Relaxed structures from a DFT study of gaseous Fe(CO)2(NO)2; name: dicarbonyldinitrosyliron

They can include metastable forms and fragments. An ion may have rearranged or come apart. Learned potentials proposed many of the starting structures.

The neutral form of Fe(CO)2(NO)2 (2 C, 1 Fe, 2 N and 4 O atoms, singlet), relaxed in ωB97X-D3(BJ):
9
pbc="F F F"
Fe 0.183 0.096 -0.082
C -0.184 -1.771 0.264
O -0.335 -2.877 0.441
C -1.482 0.897 0.491
O -2.428 1.427 0.809
N 0.266 0.282 -1.79
O 0.36 0.423 -2.94
N 1.39 0.588 1.04
O 2.23 0.936 1.766

The cation of Fe(CO)2(NO)2 (2 C, 1 Fe, 2 N and 4 O atoms, charge +1, doublet), relaxed in ωB97X-D3(BJ):
9
pbc="F F F"
Fe -0.008 -0.002 0.006
C -0.286 -2.081 0.199
O -0.396 -3.188 0.288
C -1.566 1.326 0.503
O -2.368 2.059 0.754
N 0.31 0.265 -1.687
O 0.727 0.51 -2.717
N 1.308 0.396 1.078
O 2.279 0.714 1.578

The anion of Fe(CO)2(NO)2 (2 C, 1 Fe, 2 N and 4 O atoms, charge -1, doublet), relaxed in ωB97X-D3(BJ):
9
pbc="F F F"
Fe 0.264 0.153 -0.126
C -0.104 -1.574 0.282
O -0.399 -2.653 0.56
C -1.367 0.717 0.432
O -2.418 1.01 0.8
N 0.401 0.348 -1.881
O 0.049 0.233 -3.019
N 1.525 0.775 0.95
O 2.051 0.992 2.002
